Relaxed structures from a DFT study of antisite disorder in TiSi2 (Fddd); long-range order parameter 0.74, where 1 is ordered and 0 random

They can include metastable forms, forms that only their symmetry keeps from distorting, and reference structures, such as a clean host or a free molecule. Many lattices were held, and may come from another functional. Learned potentials proposed many of the starting structures, and made any amorphous part.

A periodic cell (140 Si and 70 Ti atoms), relaxed in PBEsol with the lattice free:
210
Lattice="-4.617 -12.2323 4.2491 4.9358 4.0931 13.1521 -11.9557 8.2992 4.2035" pbc="T T T"
Si -3.544 1.069 1.999
Si -1.052 -3.319 2.187
Ti -3.354 -1.82 2.218
Si -1.003 -0.629 2.346
Si -7.07 -1.326 4.022
Si -7.455 3.805 4.126
Ti -4.771 -0.09 4.248
Si -7.146 1.193 4.189
Si -4.357 2.482 4.173
Si -9.472 5.505 4.198
Ti -4.601 -8.111 4.298
Si -2.189 -6.753 4.333
Si -4.674 -5.345 4.253
Ti -2.231 -4.138 4.27
Ti -7.094 -4.023 4.338
Si -4.534 -2.784 4.336
Ti -2.265 0.914 4.322
Si -4.539 -10.876 4.42
Si -2.196 -1.594 4.415
Ti 0.245 -0.022 4.507
Ti -8.346 2.257 6.146
Ti -8.241 -0.482 6.199
Ti -13.092 2.211 6.245
Ti -8.215 -5.856 6.347
Ti -10.757 -1.901 6.311
Ti -5.81 -1.902 6.303
Si -10.649 0.856 6.257
Si -10.634 3.503 6.297
Si -5.951 3.576 6.283
Si -8.079 -8.595 6.411
Si -5.849 -7.296 6.409
Si -10.611 -4.711 6.351
Si -5.856 -4.681 6.443
Si -3.303 -3.319 6.427
Si -8.359 -3.136 6.449
Si -13.069 -0.466 6.384
Si -5.936 0.946 6.431
Si -3.673 4.892 6.389
Ti -10.64 6.214 6.432
Si -3.374 -8.799 6.541
Ti -3.48 -6.022 6.453
Si -3.426 -0.591 6.453
Si 1.419 1.683 6.474
Ti -3.508 2.176 6.548
Ti -5.951 6.296 6.541
Si -8.322 7.529 6.477
Ti -5.668 -10.087 6.575
Ti -1.039 -1.961 6.595
Si -1.175 0.769 6.619
Si -8.28 4.834 6.603
Si -1.258 3.841 6.815
Si -11.845 2.841 8.239
Si -9.279 1.279 8.315
Ti -9.752 -7.302 8.427
Si -4.461 -4.38 8.424
Si -9.294 -1.387 8.422
Ti -14.139 -3.948 8.542
Ti -6.832 -3.175 8.521
Si -4.652 -1.43 8.501
Ti -7.007 -0.1 8.5
Ti -7.067 2.737 8.522
Si -4.613 -6.94 8.586
Si -2.005 -5.466 8.586
Si -11.738 -5.267 8.634
Ti -9.534 -4.054 8.558
Si -11.794 -2.647 8.556
Si -14.191 -1.112 8.559
Ti -11.814 0.21 8.573
Ti -4.681 4.173 8.625
Si -9.453 6.91 8.637
Ti -6.85 -8.163 8.674
Si -2.145 -2.769 8.697
Si -4.772 1.321 8.688
Ti -9.546 4.064 8.739
Si -11.822 5.384 8.693
Si -7.151 5.455 8.683
Si -7.589 -5.741 8.771
Si 0.156 -1.334 8.8
Ti -2.279 0.004 8.756
Si 0.174 1.193 8.77
Si 2.581 2.642 8.8
Si -2.445 2.714 8.763
Si -4.717 -9.569 8.904
Ti 0.155 -4.04 8.895
Si 0.305 3.648 8.887
Si -2.397 -7.914 9.306
Si -10.342 1.759 10.471
Ti -5.789 -5.76 10.611
Si -10.551 -0.733 10.613
Ti -12.502 3.136 10.568
Si -1.302 4.922 10.596
Ti -3.591 6.299 10.638
Si -10.593 -3.231 10.731
Si -15.265 -3.141 10.726
Ti -12.929 -1.876 10.689
Ti -8.224 -1.893 10.683
Ti -5.563 -0.597 10.68
Si -7.912 0.752 10.694
Si -8.166 -4.479 10.766
Si -3.382 -4.539 10.798
Si -5.786 -3.195 10.79
Ti -3.238 -1.861 10.762
Si -3.468 3.593 10.827
Si -5.954 4.906 10.756
Si -5.921 7.545 10.778
Si -0.971 -0.581 10.905
Si -13.207 0.677 10.927
Si -3.432 0.893 10.937
Ti -0.999 2.237 10.88
Ti -5.783 2.259 10.885
Si -8.156 3.514 10.854
Si -10.642 4.924 10.918
Ti -8.29 6.264 10.858
Si -10.617 7.391 10.85
Si -8.13 8.936 10.872
Ti -1.13 -6.096 10.956
Si -1.011 -3.263 10.962
Ti 1.395 -1.959 10.956
Si 1.402 0.853 10.978
Si 1.509 3.408 11.035
Si -3.687 -7.025 11.257
Si -7.028 -6.618 12.718
Si -4.627 -2.479 12.692
Si -7.103 -1.061 12.723
Si -11.616 1.713 12.718
Ti 0.163 4.989 12.69
Si -13.976 -2.785 12.817
Si -11.704 -1.144 12.82
Ti -9.44 0.227 12.796
Si -9.395 -5.258 12.863
Ti -11.726 -3.988 12.888
Si -9.393 -2.544 12.872
Si -2.166 3.559 12.941
Si -4.827 5.729 12.877
Ti -4.72 8.355 12.906
Si -4.629 -5.101 12.964
Ti -6.942 -3.916 13.013
Si -7.029 1.445 12.97
Si -4.709 2.799 13.01
Si -9.443 2.952 13.025
Ti -7.002 4.218 13.037
Si -9.434 5.554 13.005
Ti -2.345 6.134 13.002
Si -7.03 7.035 12.989
Ti -9.42 8.289 12.996
Si 0.158 -5.36 13.135
Ti -2.237 -4.049 13.06
Si 0.21 -2.717 13.101
Si -2.251 -1.441 13.111
Ti 0.195 0 13.088
Si -2.164 1.094 13.055
Si -7.02 9.665 13.059
Si -2.124 -6.768 13.238
Ti -4.609 0.07 13.165
Si 2.629 1.298 13.193
Si 0.289 2.509 13.161
Ti 2.696 3.924 13.278
Si -6.268 -1.779 14.828
Si -8.321 -3.233 15.007
Ti -4.015 -2.893 15.013
Si -0.798 3.877 15.01
Si -3.23 4.838 15.034
Si -3.509 7.475 14.957
Si -3.312 -5.492 15.15
Ti -10.568 -1.821 15.066
Si -12.847 -0.559 15.122
Si -8.337 -0.421 15.064
Si -10.64 0.93 15.08
Ti -3.522 2.113 15.094
Si -5.857 3.178 15.137
Si -8.34 4.895 15.133
Si -5.898 5.614 15.097
Si -0.924 -4.513 15.228
Ti -0.924 -1.895 15.237
Si -3.102 -0.426 15.211
Ti -8.232 2.198 15.164
Si -10.606 3.505 15.21
Si -8.221 7.683 15.184
Si -5.816 8.9 15.152
Ti -8.181 10.424 15.237
Si -5.866 -4.829 15.3
Si 1.419 -3.228 15.276
Si 1.367 -0.521 15.295
Si -5.959 0.752 15.281
Ti -0.929 1.258 15.341
Si -0.87 -7.363 15.398
Ti -1.043 6.429 15.378
Ti -4.634 4.227 17.097
Si -4.826 6.89 17.146
Si -4.231 -1.601 17.19
Ti -1.974 -5.636 17.338
Ti -4.436 -4.255 17.328
Si -6.885 -3.466 17.282
Si -2.118 -2.933 17.329
Si -9.262 -1.183 17.308
Ti -11.746 0.181 17.336
Si -9.479 1.528 17.302
Si -7.024 3.09 17.327
Ti -9.376 4.26 17.343
Si -7.009 5.621 17.29
Si -9.384 7.035 17.327
Ti -6.951 8.381 17.339
Si -6.909 11.078 17.445
Si -4.396 1.635 17.467
Si -6.855 0.449 17.57
Si -5.576 -3.112 19.224
Ti -10.507 2.299 19.509
Si -8.207 -1.473 19.626
Si -10.592 -0.383 19.551
Si -8.193 1.15 19.611

A periodic cell (140 Si and 70 Ti atoms), relaxed in PBEsol with the lattice free:
210
Lattice="-11.9387 -4.0875 0.086 2.3344 -12.2867 8.6433 -2.5051 8.2506 13.0958" pbc="T T T"
Si -5.968 -0.85 2.086
Ti -10.808 -6.141 2.225
Si -8.348 -5.069 2.19
Si -11.047 -3.549 2.157
Si -5.919 -3.424 2.164
Ti -3.611 -2.196 2.231
Si -1.545 -0.667 2.232
Si -8.568 -2.669 2.332
Si -7.437 -1.246 4.087
Si -0.25 -2.642 4.241
Si -2.618 1.183 4.214
Si -9.77 -7.391 4.328
Ti -2.366 -4.207 4.331
Si -10.122 -2.379 4.29
Ti -4.945 -0.096 4.279
Si -7.13 -6.79 4.364
Si -4.906 -5.464 4.375
Si -9.639 -4.942 4.388
Ti -12.072 -4.093 4.42
Ti -7.213 -4.017 4.355
Si -4.84 -2.766 4.367
Si -2.586 -1.349 4.434
Si -9.449 -9.711 4.5
Si -2.715 -6.852 4.475
Si -0.096 -5.583 4.675
Si -6.408 -1.927 6.258
Ti -3.461 -8.759 6.435
Ti -8.519 -6.138 6.438
Si -3.551 -3.29 6.36
Si -6.002 0.885 6.441
Si -8.299 -11.595 6.537
Ti -5.958 -10.436 6.486
Ti -6.106 -7.777 6.498
Si -6.159 -5.129 6.478
Si -8.587 -3.397 6.47
Ti -1.234 -2.006 6.504
Si -11.096 0.498 6.45
Si -1.365 0.755 6.463
Si -8.444 -8.906 6.61
Si -10.843 -7.521 6.629
Ti -3.675 -5.944 6.645
Si -10.873 -4.79 6.649
Si -8.606 -0.57 6.604
Ti -3.657 2.116 6.553
Si -1.208 -7.4 6.7
Si -1.426 -4.583 6.705
Ti -4.021 -0.763 6.65
Ti -10.665 -10.366 6.77
Ti -10.812 -2.023 6.765
Si -1.492 3.504 6.917
Si -2.569 -10.548 8.266
Si -0.227 -11.457 8.538
Si -4.931 -9.33 8.516
Ti 0.415 -8.939 8.468
Ti -9.855 1.235 8.542
Ti -4.645 -12.147 8.603
Si -5.172 -4.29 8.641
Ti -7.022 -0.175 8.551
Si -5.276 3.732 8.636
Ti -2.884 4.964 8.631
Si -2.199 -13.494 8.658
Si -9.364 -11.694 8.734
Si -7.035 -10.833 8.725
Si -4.934 -6.9 8.667
Si -7.4 -5.551 8.717
Ti -2.815 -3.045 8.707
Si -7.206 -2.799 8.737
Si -0.159 -1.407 8.742
Ti -2.429 -0.066 8.728
Si -4.754 1.068 8.666
Si -6.811 -13.658 8.805
Si -9.628 -9.246 8.813
Ti -7.289 -8.154 8.843
Si -9.66 -6.786 8.755
Si -0.139 -6.551 8.763
Si -2.389 -5.519 8.801
Ti -9.56 -4.014 8.772
Ti -0.036 -4.045 8.783
Si -12.052 -2.88 8.779
Si -9.274 -14.336 8.862
Ti -2.467 -8.086 8.85
Si -4.785 -1.47 8.931
Si -9.467 -1.331 8.879
Si -7.488 2.389 8.882
Ti -12.056 -0.144 9.032
Si -2.336 2.47 8.994
Ti -1.771 -11.33 10.491
Si -3.883 3.663 10.639
Si -6.134 -11.96 10.739
Si -3.905 -9.826 10.705
Ti -8.39 -10.275 10.818
Ti 1.075 -10.338 10.783
Si 1.156 -7.645 10.784
Si -6.193 -8.802 10.943
Si -1.094 -8.841 10.917
Si -3.705 -7.185 10.856
Ti -6.041 -6.079 10.896
Si -3.676 -4.572 10.89
Si -1.282 -3.343 10.92
Si -1.238 -0.82 10.895
Si -5.958 -0.689 10.919
Ti -8.215 0.613 10.895
Si -3.595 0.785 10.891
Si -13.26 1.068 10.88
Si -10.803 -8.886 10.987
Si -8.477 -7.421 10.964
Ti -10.794 -6.102 10.961
Ti -1.247 -6.129 10.987
Si -8.39 -4.804 10.961
Si -10.665 -3.43 10.965
Si -5.977 -3.332 11.036
Ti -8.341 -2.145 10.992
Si -10.524 -0.509 10.955
Ti -5.897 2.121 10.959
Si -8.38 3.355 10.981
Si -5.989 4.899 11.039
Ti -3.611 -1.949 11.096
Ti -10.867 2.114 11.06
Ti -3.61 6.175 11.132
Si -8.683 -12.961 11.151
Si -12.84 -2.135 11.164
Si -2.567 -9.716 12.83
Si -0.235 -7.608 12.913
Ti -7.259 -12.163 13.031
Si -4.867 -10.958 12.964
Si -9.547 -10.841 12.992
Ti -4.847 -8.152 12.96
Si -2.656 -6.708 13.019
Si -0.071 -5.177 13.049
Si -7.258 -9.5 13.056
Ti -9.606 -8.197 13.136
Si -11.949 -6.766 13.129
Si -7.235 -6.821 13.095
Si -9.609 -5.379 13.129
Si -4.857 -5.349 13.122
Ti -2.433 -4.068 13.147
Ti -11.979 -4.002 13.091
Ti -7.213 -4.048 13.141
Si -4.81 -2.749 13.147
Si -2.351 -1.313 13.096
Si -7.241 -1.225 13.077
Ti -4.737 0.08 13.094
Si -7.232 1.422 13.141
Si -9.549 2.804 13.111
Ti -7.19 4.159 13.149
Si -2.378 4.978 13.079
Si -9.492 5.607 13.131
Si -9.608 -2.695 13.158
Si -11.947 -1.261 13.227
Ti -9.668 0.071 13.213
Si -11.899 1.483 13.244
Ti -11.986 4.251 13.213
Si -4.928 5.448 13.207
Si -2.663 7.458 13.17
Si -4.906 2.735 13.314
Ti -10.309 -13.377 13.381
Si -2.279 1.068 13.752
Si -3.673 -8.989 15.034
Si -1.436 -7.616 14.951
Ti -6.003 -10.258 15.123
Ti -10.855 -10.29 15.172
Si -6.03 -7.52 15.229
Ti -1.216 -2.146 15.185
Ti -6.04 -2.049 15.201
Si -13.333 -1.025 15.225
Si -3.529 -0.754 15.232
Si -8.439 -0.716 15.229
Si -6.072 0.681 15.225
Si -3.628 4.613 15.229
Si -8.411 -9.015 15.294
Si -10.779 -7.469 15.281
Ti -8.426 -6.163 15.269
Ti -3.639 -6.232 15.302
Si -1.248 -4.953 15.268
Si -6.036 -4.851 15.267
Si -10.85 -4.747 15.27
Si -8.43 -3.409 15.266
Si -3.637 -3.37 15.266
Ti -10.781 -2.056 15.342
Ti -8.506 2.058 15.287
Si -10.892 0.62 15.376
Si -6.163 3.37 15.363
Ti -3.732 1.97 15.588
Ti -1.036 0.59 16.366
Ti -0.006 -4.146 17.319
Si -5.048 -1.506 17.343
Ti -7.318 0.003 17.315
Ti -7.216 -8.229 17.431
Si -9.56 -6.944 17.438
Si -4.894 -6.868 17.444
Si -11.872 -5.664 17.413
Si -7.206 -5.483 17.421
Ti -4.779 -4.181 17.376
Ti -9.601 -4.096 17.437
Si -2.347 -2.914 17.362
Si -7.257 -2.767 17.366
Si -9.777 -9.682 17.485
Si -2.354 -5.354 17.527
Si -9.498 -1.334 17.46
Si -3.158 0.02 17.522
Si -1.241 -0.536 19.048
Ti -3.596 -1.889 19.341
Si -5.982 -3.318 19.414
Si -8.366 -7.431 19.615
Ti -5.937 -6.054 19.602
Ti -10.628 -6.046 19.606
Si -8.338 -4.836 19.577
Si -3.487 -4.649 19.596
Si -10.872 -8.769 19.679
Ti -1.141 -3.201 19.712

A periodic cell (140 Si and 70 Ti atoms), relaxed in PBEsol with the lattice free:
210
Lattice="-11.9924 -0.103 -4.6094 -2.2459 -12.2455 8.5048 -2.0513 8.336 13.0561" pbc="T T T"
Ti -10.752 -2.049 -2.268
Si -8.444 -0.708 -2.318
Si -10.741 0.71 -2.288
Si -11.921 -5.481 -0.312
Ti -9.485 -4.188 -0.3
Ti -7.089 -0.141 -0.293
Si -11.894 -2.824 -0.152
Si -7.261 -2.81 -0.235
Si -9.526 -1.427 -0.184
Ti -11.938 -0.054 -0.156
Si -9.507 1.231 -0.184
Si -4.688 -1.651 -0.09
Si -4.762 0.963 -0.024
Ti -2.418 -0.232 0.142
Si -13.075 -7.492 1.821
Ti -10.668 -6.203 1.826
Si -13.105 -4.856 1.867
Si -8.234 -4.731 1.86
Si -10.642 -3.443 1.897
Ti -8.282 -2.052 1.939
Si -10.701 -0.749 1.909
Si -8.156 0.585 1.929
Ti -10.706 1.999 1.928
Si -6.002 -3.252 1.981
Ti -13.117 -2.119 1.959
Ti -5.565 -0.682 1.997
Si -13.162 0.639 2.003
Ti -5.908 2.102 2.055
Si -1.057 -0.585 2.321
Si -3.531 0.874 2.28
Si -3.267 -2.08 2.403
Si -11.773 -9.664 3.948
Si -9.459 -5.462 3.925
Ti -11.832 3.93 3.935
Si -14.147 -11.046 4.043
Ti -9.41 -8.233 3.974
Si -11.83 -6.923 3.964
Si -7.034 -6.872 4.029
Ti -11.885 -4.152 3.993
Si -11.866 -1.421 4.036
Ti -9.537 -0.044 3.969
Ti -7.05 -4.116 4.085
Si -9.447 -2.758 4.061
Si -11.92 1.277 4.072
Si -7.209 1.251 4.144
Si -9.467 2.698 4.075
Si -4.657 -5.414 4.22
Si -7.107 -1.321 4.196
Ti -7.104 4.027 4.215
Ti -2.311 -4.015 4.326
Si -4.758 -2.704 4.309
Si -4.73 2.828 4.315
Si -2.313 1.367 4.405
Si -2.301 -1.208 4.504
Ti -4.739 0.075 4.485
Si -12.867 4.95 5.9
Ti -8.292 -6.067 6.028
Ti -10.575 -10.229 6.148
Si -12.943 -8.903 6.13
Si -10.626 -7.479 6.086
Ti -12.971 -6.118 6.103
Si -10.582 -4.804 6.086
Si -10.615 0.753 6.105
Si -8.203 -11.284 6.213
Si -8.193 -8.744 6.211
Si -12.833 -3.414 6.177
Si -8.233 -3.17 6.194
Ti -10.602 -2.035 6.165
Si -12.771 -0.596 6.204
Si -10.74 3.566 6.226
Ti -5.851 -10.192 6.332
Si -5.928 -7.407 6.263
Si -5.878 -4.719 6.27
Ti -13.034 2.091 6.303
Si -8.073 2.571 6.343
Si -8.109 5.236 6.309
Si -3.545 -8.726 6.408
Ti -3.512 -6.089 6.403
Ti -8.189 -0.092 6.354
Si -1.124 3.445 6.444
Si -5.782 3.662 6.443
Si -3.513 -3.315 6.475
Ti -5.855 -2.015 6.475
Ti -3.542 2.152 6.494
Si -3.536 -0.681 6.622
Si -5.848 0.855 6.704
Si -6.984 -5.814 8.105
Si -14.095 -6.853 8.239
Si -9.41 -6.855 8.214
Ti -9.369 -4.237 8.236
Si -14.129 -9.544 8.263
Ti -11.733 -8.228 8.281
Si -11.737 -5.478 8.26
Ti -14.099 -4.062 8.253
Si -9.356 -1.538 8.309
Ti -9.411 4.111 8.275
Ti -12.372 5.102 8.275
Si -4.457 -9.89 8.441
Si -9.525 -9.665 8.389
Si -7.05 -3.249 8.426
Si -11.647 -2.855 8.351
Si -13.85 -1.386 8.395
Si -7.022 -0.789 8.436
Ti -11.596 -0.016 8.374
Si -9.113 1.38 8.38
Si -11.468 2.588 8.367
Si -14.19 3.373 8.41
Si -7.141 -8.746 8.545
Si -13.926 1.041 8.454
Si -2.242 5.579 8.53
Si -9.355 6.927 8.467
Ti -2.171 -8.247 8.557
Si -2.336 -5.595 8.581
Ti -4.691 -4.29 8.586
Ti -4.587 4.141 8.648
Si -13.986 7.063 8.609
Ti -4.954 -7.419 8.725
Si -2.309 -2.856 8.659
Si -4.566 -1.577 8.719
Si -4.55 1.394 8.696
Si -2.278 2.827 8.655
Si -7.09 3.137 8.657
Ti -7.071 5.685 8.711
Ti -2.357 -0.005 8.874
Si -10.725 4.828 10.342
Si -12.915 -7.432 10.421
Ti -10.512 -6.183 10.426
Ti -7.691 -4.948 10.37
Si -12.888 -4.798 10.37
Si -10.469 -0.901 10.423
Si -10.567 -8.904 10.497
Si -8.268 -7.505 10.511
Si -10.357 -3.541 10.451
Ti -12.814 -2.083 10.491
Ti -8.129 -2.111 10.538
Si -6.006 -0.392 10.525
Si -5.707 -3.06 10.568
Si -12.732 0.724 10.594
Si -7.793 1.55 10.579
Ti -10.349 1.942 10.632
Si -5.552 2.597 10.559
Si -12.792 3.48 10.556
Ti -3.436 -10.092 10.732
Si -5.81 -8.942 10.678
Si -3.165 -7.415 10.714
Si -3.235 -4.634 10.686
Si -3.204 3.782 10.772
Si -7.97 6.766 10.815
Si -5.359 -6 10.947
Ti -8.379 4.136 10.886
Ti -3.09 6.418 10.9
Si -2.981 -1.804 10.95
Si -3.613 0.923 11.001
Ti -5.497 5.14 11.366
Ti -11.676 -4.133 12.511
Si -9.432 -0.336 12.47
Si -11.687 -6.853 12.635
Ti -14.062 -5.515 12.589
Si -9.284 -5.474 12.584
Si -14.084 -2.811 12.638
Si -6.994 -6.771 12.704
Ti -6.826 -3.934 12.708
Si -9.314 -3.006 12.684
Si -11.796 -1.491 12.735
Si -6.988 -1.175 12.662
Ti -13.956 0.044 12.743
Ti -4.56 -8.079 12.799
Si -4.499 -2.721 12.774
Si -11.639 1.436 12.762
Si -4.441 -5.189 12.946
Si -9.231 2.602 12.865
Si -4.726 3.009 12.907
Si -6.775 1.293 12.955
Si -7.134 4.012 13.079
Si -3.893 5.508 13.244
Si -4.227 0.213 13.324
Ti -12.773 -6.065 14.84
Ti -10.274 -4.401 14.845
Ti -12.813 -3.219 14.814
Ti -10.226 -1.714 14.795
Si -5.704 -7.155 14.932
Ti -3.287 -6.026 14.91
Ti -8.007 -5.915 14.914
Si -7.962 -3.112 14.941
Ti -15.2 -1.891 14.881
Ti -5.54 -1.645 14.863
Si -12.724 -0.543 14.899
Si -10.225 0.903 14.899
Si -14.988 -4.72 14.957
Si -7.936 -0.407 15.031
Ti -7.842 2.346 15.039
Ti -5.717 -4.409 15.105
Ti -3.188 2.227 15.082
Si -3.256 -3.349 15.151
Si -5.57 1.04 15.2
Si -5.463 3.579 15.225
Si -3.079 -0.729 15.267
Si -2.914 4.864 15.315
Si -11.404 -2.691 16.979
Si -6.648 -2.585 17.132
Si -9.066 -1.129 17.135
Si -6.855 -5.473 17.238
Ti -13.871 -4.014 17.159
Ti -9.038 -3.855 17.197
Ti -6.706 0.153 17.222
Si -4.39 -1.131 17.289
Si -4.326 1.5 17.331
Ti -4.432 -3.955 17.439
Si -7.693 -4.514 19.286
Si -5.504 -3.135 19.56
